Relaxed point defects in B4C (Cm)

Each is one defect in a periodic cell, named by the atoms that it adds and removes. Nearby atoms may have rearranged, and its site needn't be the most stable one. Unless it was free, the lattice is the bulk crystal's, which may come from another functional.

One interstitial Be atom (B96BeC24, charge -2), loosely relaxed in r2SCAN:
121
Lattice="-4.8624 0 8.8413 -8.7532 -5.5942 -0.0008 8.7532 -5.5942 0.0008" pbc="T T T"
B -8.729 -5.602 0.003
B -0.042 -5.588 0.003
B 4.391 -2.824 0.013
B 0.867 -9.744 0.532
B -3.5 -6.979 0.531
B 0.729 -7.047 0.528
B -3.42 -4.287 0.543
B 0.864 -4.158 0.521
B 5.279 -4.248 0.536
B 0.895 -1.449 0.523
B 5.3 -6.956 0.587
B 3.196 -7.954 0.987
B -1.974 -9.298 1.347
B 2.286 -6.471 1.324
B -6.35 -4.777 1.335
B -1.907 -1.933 1.349
B -0.552 -10.301 1.444
B -4.933 -7.51 1.443
B -2.004 -7.495 1.35
B -6.365 -6.544 1.352
B -0.624 -6.469 1.439
B -0.585 -4.677 1.438
B 2.337 -4.672 1.361
B -4.893 -3.872 1.36
B -1.968 -3.726 1.358
B -0.527 -0.927 1.442
B 3.817 -3.733 1.456
B 3.975 -6.891 1.858
B -3.43 -6.976 2.282
B 0.898 -7.005 2.271
B -7.785 -4.192 2.271
B -3.425 -4.202 2.283
B 0.915 -4.164 2.274
B 5.367 -4.247 2.296
B 0.962 -1.439 2.279
B -3.182 -1.313 2.343
B -2.543 -8.396 2.798
B -6.918 -5.618 2.796
B 1.766 -5.568 2.828
B -2.47 -2.808 2.791
B -4.333 -8.41 2.916
B -8.706 -5.607 2.917
B 0.01 -5.581 2.92
B -4.326 -2.77 2.896
C 1.086 -8.4 3.09
B 4.093 -5.795 3.108
C -3.289 -5.586 3.104
C 5.588 -5.567 3.144
C 1.097 -2.801 3.102
B -0.252 -8.396 3.579
B -4.633 -5.584 3.57
B -0.241 -2.813 3.581
C 2.841 -5.591 4.006
C -1.589 -8.391 4.086
C -5.968 -5.604 4.086
C -1.564 -2.804 4.112
C -5.05 -8.409 4.399
C -9.422 -5.597 4.414
B -2.428 -5.583 4.424
C -0.7 -5.587 4.403
B -6.788 -2.787 4.413
C -5.051 -2.791 4.391
B 1.975 -2.821 4.422
B -11.159 -5.581 4.452
B -5.913 -6.974 4.948
B -1.553 -7.018 4.938
B 2.848 -6.922 4.906
B 2.876 -4.274 4.912
B -5.923 -4.231 4.942
B -1.524 -9.764 4.958
B -1.541 -4.159 4.961
B -1.527 -1.436 4.957
B -4.405 -1.891 5.747
B -4.391 -9.308 5.767
B -4.399 -7.506 5.768
B 1.394 -7.469 5.838
B -8.776 -6.501 5.776
B -3.003 -6.484 5.838
B -0.05 -6.495 5.769
B -8.786 -4.694 5.786
B -2.995 -4.68 5.848
B -0.036 -4.701 5.778
B -4.414 -3.692 5.76
B 1.407 -3.725 5.845
B -2.978 -0.914 5.849
B -2.986 -10.303 5.853
B -7.355 -7.5 5.852
B -7.362 -3.694 5.855
B -1.508 -9.758 6.686
B -5.835 -6.985 6.691
B -1.512 -7.03 6.669
B 2.911 -6.959 6.675
B -5.851 -4.212 6.686
B -1.476 -4.183 6.708
B 2.922 -4.227 6.683
B -1.463 -1.425 6.703
B -4.932 -8.407 7.222
B -9.344 -5.596 7.217
B -0.607 -5.611 7.221
B -4.971 -2.789 7.192
B -6.75 -8.405 7.317
B -11.142 -5.596 7.321
B -2.416 -5.609 7.318
B -6.757 -2.781 7.327
C -1.505 -8.387 7.375
C -5.733 -5.591 7.497
C 3.039 -5.599 7.524
C -1.343 -2.806 7.534
B -7.06 -5.624 8.003
B 1.697 -5.605 8.008
B -2.69 -2.802 7.992
B -2.55 -8.266 8.441
C -4.059 -8.385 8.538
C -8.388 -5.645 8.504
C 0.36 -5.605 8.512
C -4.033 -2.801 8.49
Be -9.159 -2.918 8.583
C -7.486 -8.406 8.818
C -11.867 -5.609 8.814
C -3.169 -5.597 8.813
C -7.463 -2.783 8.84

One interstitial Be atom (B96BeC24, charge -4), loosely relaxed in r2SCAN:
121
Lattice="-4.8624 0 8.8413 -8.7532 -5.5942 -0.0008 8.7532 -5.5942 0.0008" pbc="T T T"
C -7.023 -5.607 0.002
B -0.002 -0.007 0.024
B 0.946 -7.052 0.44
B 0.886 -9.764 0.539
B -3.479 -6.943 0.523
B 5.259 -6.934 0.49
B -3.466 -4.2 0.515
B 0.885 -4.161 0.511
B 5.269 -4.226 0.495
B 0.875 -1.457 0.561
B 2.448 -6.497 1.242
B -1.976 -9.302 1.338
B -1.949 -7.514 1.325
B -0.484 -6.546 1.338
B 2.425 -4.678 1.29
B -1.984 -1.887 1.339
B -0.555 -10.285 1.445
B -4.932 -7.477 1.434
B 3.831 -7.468 1.376
B -6.384 -6.531 1.397
B -6.373 -4.715 1.366
B -0.517 -4.718 1.419
B -4.948 -3.693 1.407
B -1.963 -3.674 1.367
B 3.831 -3.691 1.403
B -0.568 -0.909 1.453
B 1.092 -7.094 2.144
B -3.403 -6.969 2.249
B 5.304 -6.949 2.249
B -3.435 -4.171 2.247
B 1.033 -4.195 2.237
B 0.941 -9.768 2.311
B 5.329 -4.206 2.254
B 0.876 -1.502 2.358
B 1.899 -5.626 2.706
B -2.529 -8.399 2.794
B 0.184 -5.717 2.783
B -6.901 -5.617 2.822
B -2.574 -2.733 2.822
B -4.346 -8.373 2.888
B -8.724 -5.599 2.928
B -4.37 -2.777 2.88
C -3.259 -5.567 2.964
C 1.03 -8.391 3.071
C 5.444 -5.575 3.094
C 0.898 -2.923 3.173
Be -1.491 -5.225 3.434
B 4.106 -5.58 3.572
B -0.289 -7.904 3.694
B -0.512 -3.456 3.804
B -4.431 -5.54 3.862
C -1.666 -8.433 4.112
C -0.362 -6.424 4.102
C -5.908 -5.574 4.093
C 2.77 -5.588 4.071
C -1.756 -2.657 4.146
B -2.457 -11.157 4.444
C -5.1 -8.375 4.384
B 1.908 -8.371 4.396
C -9.467 -5.564 4.411
C -5.096 -2.77 4.395
B 1.875 -2.804 4.412
B -2.87 -5.536 4.549
B -1.706 -6.991 4.845
B -1.595 -9.735 4.938
B -5.944 -6.943 4.937
B 2.808 -6.949 4.941
B -5.959 -4.21 4.947
B 2.784 -4.213 4.939
B -1.585 -1.376 4.95
B -1.667 -4.038 4.953
B 0.017 -6.386 5.665
B -4.455 -9.288 5.765
B -4.447 -7.508 5.79
B -7.384 -7.448 5.848
B -8.822 -6.464 5.765
B -8.827 -4.664 5.76
B -0.103 -4.51 5.79
B -7.404 -3.668 5.849
B -4.471 -3.636 5.812
B -4.441 -1.865 5.783
B -3.021 -10.255 5.873
B 1.372 -7.44 5.893
B -3.046 -6.523 5.907
B -3.08 -4.569 5.919
B 1.35 -3.652 5.901
B -3.015 -0.867 5.884
B -1.48 -6.971 6.624
B -1.498 -9.734 6.693
B -10.249 -6.974 6.701
B -5.872 -6.956 6.689
B 2.884 -6.944 6.698
B -5.888 -4.187 6.693
B 2.876 -4.208 6.696
B -1.537 -4.107 6.712
B -0.617 -5.528 7.129
B -5 -8.398 7.212
B -9.375 -5.561 7.214
B -5.016 -2.764 7.231
B -6.773 -8.37 7.331
B -11.171 -5.572 7.349
B -2.411 -5.564 7.299
B -6.788 -2.768 7.327
C -1.313 -8.346 7.489
C -5.723 -5.573 7.507
C 3.023 -5.578 7.534
C -1.352 -2.723 7.553
B -2.67 -8.355 7.898
B 1.643 -5.594 7.89
B -7.058 -5.573 8
B -2.701 -2.847 7.96
C -3.996 -8.431 8.454
C -8.4 -5.573 8.495
C 0.326 -5.578 8.455
C -4.039 -2.795 8.496
B -9.218 -8.367 8.837
C -7.49 -8.389 8.808
B -0.471 -8.37 8.814
B -4.8 -5.598 8.792
C -3.065 -5.608 8.761
C -7.501 -2.754 8.801

One interstitial Be atom (B96BeC24, charge -3, atomic moments summing to 0.6 μB), loosely relaxed in r2SCAN:
121
Lattice="-4.8624 0 8.8413 -8.7532 -5.5942 -0.0008 8.7532 -5.5942 0.0008" pbc="T T T"
B -8.752 -5.601 0.024
C -7.022 -5.609 0.003
B 0.95 -7.049 0.435
B 0.884 -9.764 0.539
B -3.481 -6.947 0.519
B 5.26 -6.935 0.49
B -3.484 -4.207 0.511
B 0.887 -4.156 0.521
B 5.265 -4.228 0.492
B 0.872 -1.453 0.569
B -1.98 -9.308 1.337
B -1.954 -7.52 1.323
B -0.487 -6.556 1.333
B 2.446 -6.493 1.254
B 2.421 -4.681 1.298
B -1.985 -1.882 1.339
B -0.556 -10.286 1.446
B -4.933 -7.478 1.43
B 3.83 -7.469 1.382
B -6.382 -6.528 1.397
B -6.375 -4.713 1.363
B -0.53 -4.722 1.42
B -4.956 -3.69 1.407
B -1.976 -3.673 1.354
B 3.829 -3.692 1.404
B -0.567 -0.907 1.457
B 1.087 -7.101 2.143
B -3.405 -6.978 2.247
B 5.31 -6.948 2.248
B -3.447 -4.171 2.241
B 0.942 -9.768 2.31
B 1.014 -4.195 2.26
B 5.326 -4.211 2.253
B 0.886 -1.49 2.359
B 1.907 -5.623 2.711
B -2.528 -8.405 2.791
B 0.192 -5.736 2.783
B -6.9 -5.612 2.821
B -2.567 -2.741 2.803
B -4.345 -8.377 2.886
B -8.725 -5.597 2.93
B -4.371 -2.774 2.882
C -3.265 -5.574 2.963
C 1.032 -8.395 3.07
C 5.443 -5.579 3.092
C 0.925 -2.902 3.18
Be -1.49 -5.273 3.419
B 4.111 -5.579 3.584
B -0.287 -7.917 3.693
B -4.445 -5.509 3.826
B -0.431 -3.362 3.875
C -1.666 -8.437 4.11
C -0.358 -6.431 4.096
C -5.906 -5.565 4.094
C 2.771 -5.587 4.075
C -1.744 -2.681 4.13
B -2.457 -11.165 4.442
C -5.088 -8.375 4.386
B 1.906 -8.37 4.399
C -9.469 -5.572 4.41
C -5.099 -2.768 4.398
B 1.909 -2.794 4.412
B -2.836 -5.505 4.544
B -1.709 -6.993 4.838
B -1.595 -9.741 4.935
B -5.932 -6.934 4.94
B 2.806 -6.949 4.945
B 2.791 -4.215 4.942
B -1.692 -4.054 4.948
B -1.591 -1.388 4.95
B -5.962 -4.205 4.951
B 0.024 -6.383 5.664
B -4.451 -9.288 5.763
B -4.442 -7.505 5.787
B -7.377 -7.443 5.848
B -8.823 -6.469 5.765
B -8.828 -4.669 5.759
B -0.106 -4.508 5.755
B -4.479 -3.637 5.818
B -4.442 -1.866 5.784
B -3.02 -10.259 5.87
B 1.372 -7.441 5.896
B -3.041 -6.513 5.902
B -3.106 -4.591 5.93
B -7.407 -3.669 5.853
B 1.357 -3.643 5.889
B -3.018 -0.871 5.885
B -1.475 -6.969 6.619
B -1.499 -9.737 6.69
B -10.254 -6.977 6.701
B -5.867 -6.954 6.691
B 2.883 -6.944 6.702
B -5.892 -4.186 6.697
B 2.877 -4.208 6.697
B -1.527 -4.106 6.697
B -0.62 -5.534 7.12
B -4.997 -8.394 7.212
B -9.377 -5.565 7.213
B -5.016 -2.763 7.235
B -6.775 -8.369 7.329
B -11.171 -5.572 7.349
B -2.42 -5.547 7.294
B -6.788 -2.772 7.33
C -1.314 -8.342 7.485
C -5.726 -5.573 7.509
C 3.026 -5.576 7.536
C -1.365 -2.734 7.548
B -2.67 -8.376 7.897
B 1.653 -5.599 7.911
B -7.067 -5.579 7.984
B -2.709 -2.809 7.988
C 0.325 -5.579 8.446
C -3.996 -8.43 8.455
C -8.404 -5.577 8.494
C -4.048 -2.792 8.509
B -9.223 -8.371 8.833
C -7.494 -8.39 8.805
B -0.474 -8.371 8.813
B -4.818 -5.6 8.8
C -3.082 -5.587 8.765
C -7.497 -2.766 8.808

One interstitial Be atom (B252BeC63, charge +2), loosely relaxed in r2SCAN:
316
Lattice="1.4597 0 13.2627 -10.6987 -8.3913 -4.4219 10.6987 -8.3913 4.4219" pbc="T T T"
B -8.324 -9.235 -3.093
B -8.313 -7.46 -3.078
B -5.377 -7.012 -2.152
B -5.374 -9.759 -2.14
B -4.49 -11.189 -1.631
B -8.879 -8.365 -1.624
B -4.502 -5.593 -1.635
B -6.272 -11.188 -1.491
B -6.298 -5.588 -1.52
C -5.25 -8.39 -1.324
B -2.226 -5.602 -0.862
B -2.205 -11.188 -0.842
B -6.582 -8.361 -0.822
C -3.55 -11.188 -0.346
C -7.932 -8.388 -0.345
C -3.556 -5.595 -0.344
C -2.644 -13.985 -0.03
B -4.374 -8.391 -0.002
C -2.644 -8.393 -0.03
C -2.647 -2.798 -0.031
B 0.874 -15.332 0.513
B 0.872 -12.622 0.521
B -3.502 -12.549 0.519
B -3.504 -9.828 0.52
B 0.874 -9.755 0.52
B -7.877 -9.744 0.524
B -7.884 -7.021 0.524
B -3.505 -6.955 0.519
B 0.872 -7.045 0.514
B -3.509 -4.235 0.518
B 0.851 -4.194 0.495
B 0.85 -1.401 0.496
B -2.001 -14.879 1.338
B -1.994 -13.081 1.339
B 2.383 -12.088 1.34
B -6.367 -10.285 1.343
B 2.384 -10.289 1.34
B -1.994 -9.296 1.339
B -2 -7.499 1.338
B -6.371 -6.495 1.339
B 2.385 -6.526 1.344
B 2.374 -4.751 1.329
B -2.002 -3.697 1.333
B -2.001 -1.898 1.332
B -0.578 -15.858 1.428
B -0.572 -12.096 1.429
B -0.571 -10.28 1.429
B -4.946 -9.3 1.428
B -4.949 -7.482 1.428
B -0.579 -6.518 1.428
B -0.592 -4.701 1.423
B -0.593 -0.893 1.423
Be 2.084 -2.797 1.53
B 0.946 -15.341 2.271
B -3.43 -12.56 2.268
B 0.944 -12.607 2.269
B 5.324 -12.56 2.269
B -7.807 -9.764 2.27
B -3.432 -9.816 2.269
B 0.946 -9.769 2.268
B 5.323 -9.816 2.27
B -7.81 -7.014 2.271
B -3.431 -6.969 2.268
B 0.945 -7.035 2.273
B 5.324 -6.973 2.269
B -3.43 -4.221 2.27
B 0.905 -4.232 2.276
B 5.324 -4.226 2.283
B 0.904 -1.361 2.277
B -2.557 -13.983 2.787
B 1.822 -11.189 2.788
B -2.557 -8.394 2.787
B 6.196 -8.393 2.787
B 1.82 -5.621 2.798
B -2.549 -2.797 2.78
B 0.023 -11.188 2.901
B -4.353 -8.39 2.898
B 4.401 -8.396 2.902
B 0.005 -5.626 2.909
C 1.07 -13.98 3.099
C -3.302 -11.188 3.095
C 5.451 -11.188 3.097
C -7.681 -8.392 3.093
C 1.07 -8.396 3.099
C -3.301 -5.594 3.093
C 5.449 -5.596 3.097
C 1.121 -2.797 3.063
B -0.251 -2.797 3.521
B -0.271 -13.962 3.586
B -4.643 -11.188 3.571
B 4.107 -11.188 3.572
B -9.024 -8.38 3.571
B -0.271 -8.414 3.586
B 8.473 -8.383 3.56
B -4.645 -5.592 3.57
B 4.117 -5.625 3.6
C -1.612 -13.984 4.08
C -5.985 -11.188 4.075
C 2.769 -11.188 4.078
C -1.612 -8.393 4.08
C 7.143 -8.391 4.078
C -5.983 -5.594 4.077
C 2.767 -5.597 4.077
C -1.572 -2.797 4.063
B 1.943 -13.98 4.42
C 3.677 -13.983 4.392
B -2.433 -11.188 4.416
C -0.701 -11.189 4.392
B 6.319 -11.188 4.416
B -6.81 -8.389 4.412
C -5.076 -8.389 4.388
B 1.943 -8.396 4.42
C 3.677 -8.396 4.392
B -2.436 -5.593 4.415
C -0.703 -5.602 4.395
B 6.325 -5.593 4.42
B 1.962 -2.796 4.433
C 3.686 -2.798 4.402
B -1.561 -12.622 4.942
B 2.819 -12.546 4.942
B -5.933 -9.824 4.931
B -1.559 -9.754 4.941
B 2.817 -9.831 4.943
B 7.192 -9.75 4.939
B -5.936 -6.952 4.938
B -1.562 -7.034 4.942
B 2.817 -6.964 4.945
B 7.192 -7.031 4.942
B -1.549 -4.161 4.937
B 2.82 -4.241 4.946
B -0.046 -15.879 5.761
B 4.329 -13.085 5.762
B -3.004 -12.097 5.849
B -0.049 -12.089 5.76
B -3.003 -10.279 5.849
B -0.048 -10.289 5.76
B -7.379 -9.302 5.847
B -4.421 -9.289 5.751
B 4.328 -9.293 5.762
B -7.381 -7.48 5.849
B -4.425 -7.488 5.759
B 4.328 -7.492 5.761
B -3.003 -6.5 5.848
B -0.047 -6.499 5.762
B -3 -4.679 5.846
B -0.046 -4.698 5.759
B 1.371 -3.708 5.846
B 4.33 -3.701 5.765
B 1.372 -1.885 5.846
B -0.047 -0.897 5.759
B 1.372 -14.889 5.853
B 1.375 -13.073 5.852
B 5.751 -12.097 5.851
B 5.752 -10.279 5.852
B 1.374 -9.303 5.852
B 1.372 -7.486 5.853
B 5.749 -6.503 5.85
B 5.753 -4.685 5.85
B -1.486 -12.611 6.69
B 2.893 -12.561 6.691
B -5.858 -9.808 6.677
B -1.485 -9.765 6.689
B 2.892 -9.815 6.692
B 7.271 -9.764 6.69
B -5.86 -6.965 6.687
B -1.485 -7.015 6.69
B 2.891 -6.971 6.691
B 7.267 -7.016 6.691
B -1.48 -4.169 6.687
B 2.89 -4.221 6.692
B 3.767 -13.985 7.208
B -0.609 -11.189 7.208
B -4.986 -8.389 7.204
B 3.767 -8.392 7.208
B -0.608 -5.594 7.207
B 3.766 -2.798 7.208
B 1.97 -13.982 7.323
B -2.404 -11.188 7.315
B 6.349 -11.187 7.324
B -6.781 -8.387 7.312
B 1.97 -8.393 7.323
B 10.704 -8.358 7.331
B -2.405 -5.59 7.319
B 6.346 -5.593 7.319
B 1.969 -2.796 7.321
C -1.355 -13.986 7.515
C -5.7 -11.188 7.501
C 3.021 -11.188 7.517
C -1.355 -8.391 7.515
C 7.398 -8.391 7.515
C -5.729 -5.594 7.514
C 3.017 -5.593 7.515
C -1.349 -2.797 7.516
B 1.678 -11.188 7.994
B -2.697 -8.381 7.982
B 6.054 -8.393 7.992
B 1.675 -5.605 7.993
C 0.337 -11.189 8.498
C -4.038 -8.39 8.496
C 4.715 -8.391 8.499
C 0.337 -5.595 8.5
B -0.487 -13.985 8.836
C 1.246 -13.986 8.813
B -4.837 -11.188 8.81
C -3.125 -11.189 8.812
B 3.89 -11.188 8.837
C 5.624 -11.189 8.812
C -7.51 -8.38 8.803
B -0.487 -8.39 8.836
C 1.246 -8.393 8.813
B 8.263 -8.391 8.837
C 9.996 -8.385 8.817
B -4.861 -5.59 8.834
C -3.128 -5.595 8.811
B 3.889 -5.595 8.834
C 5.623 -5.598 8.81
B -0.484 -2.796 8.84
C 1.25 -2.798 8.817
B -3.983 -9.742 9.35
B 0.384 -15.42 9.362
B -3.984 -12.635 9.351
B 4.763 -12.624 9.362
B 0.387 -12.548 9.359
B 0.385 -9.829 9.36
B 4.765 -9.753 9.361
B 9.148 -9.825 9.36
B -3.988 -7.027 9.361
B 0.386 -6.957 9.361
B 4.76 -7.033 9.361
B 9.139 -6.952 9.363
B -3.986 -4.156 9.359
B 0.387 -4.236 9.364
B 4.767 -4.162 9.351
B 0.389 -1.358 9.363
B 1.894 -14.885 10.181
B 1.897 -13.083 10.18
B -2.485 -12.095 10.181
B 6.274 -12.088 10.18
B -2.484 -10.283 10.181
B 6.275 -10.29 10.179
B 1.896 -9.295 10.18
B 1.895 -7.493 10.181
B -2.479 -6.495 10.181
B 6.273 -6.498 10.181
B -2.478 -4.694 10.181
B 6.278 -4.698 10.173
B 1.896 -3.7 10.185
B 1.897 -1.895 10.185
B -1.06 -14.893 10.27
B -1.057 -13.078 10.269
B 3.32 -12.097 10.271
B -5.409 -10.279 10.266
B 3.321 -10.279 10.272
B -1.058 -9.298 10.269
B 7.698 -9.305 10.268
B -1.059 -7.483 10.27
B 7.697 -7.485 10.271
B -5.426 -6.493 10.27
B 3.316 -6.504 10.271
B 3.321 -4.683 10.27
B -1.056 -3.707 10.273
B -1.055 -1.887 10.274
B 0.457 -15.402 11.109
B 0.459 -12.56 11.109
B 4.838 -12.609 11.11
B 0.458 -9.816 11.111
B 4.84 -9.767 11.109
B 9.217 -9.816 11.11
B 0.458 -6.974 11.108
B 4.837 -7.02 11.111
B 9.215 -6.97 11.11
B 0.46 -4.222 11.115
B 4.843 -4.177 11.097
B 0.462 -1.372 11.114
B 1.334 -13.983 11.626
B 5.715 -11.189 11.628
B 1.334 -8.395 11.626
B 10.091 -8.392 11.629
B 5.713 -5.596 11.626
B 1.325 -2.797 11.63
B -0.463 -13.981 11.742
B 3.918 -11.188 11.743
B -0.463 -8.394 11.742
B 8.294 -8.393 11.741
B 3.918 -5.597 11.734
B -0.467 -2.796 11.745
C 0.592 -11.188 11.937
C 4.97 -8.391 11.936
C 0.584 -5.598 11.936
B 3.625 -2.798 12.253
B 3.624 -13.964 12.4
B 8.003 -11.188 12.409
B 3.624 -8.413 12.4
B 8.002 -5.605 12.404
C 2.287 -13.983 12.915
C 6.665 -11.189 12.918
C 2.287 -8.394 12.915
C 11.036 -8.391 12.922
C 6.661 -5.595 12.918
C 2.332 -2.797 12.924
C 3.193 -11.189 13.234
C 7.571 -8.393 13.233
C 3.189 -5.607 13.225
B 1.439 -16.756 13.25
B 1.46 -11.188 13.258
B 5.838 -8.395 13.256
B 1.439 -5.62 13.25
B 6.711 -9.83 13.782
B 6.712 -6.959 13.782
B 8.219 -9.292 14.603
B 8.221 -7.491 14.603
B 5.267 -13.071 14.691
B 5.266 -9.305 14.69
B 5.273 -7.492 14.693
B 5.289 -3.706 14.688
C 11.283 -8.387 16.357
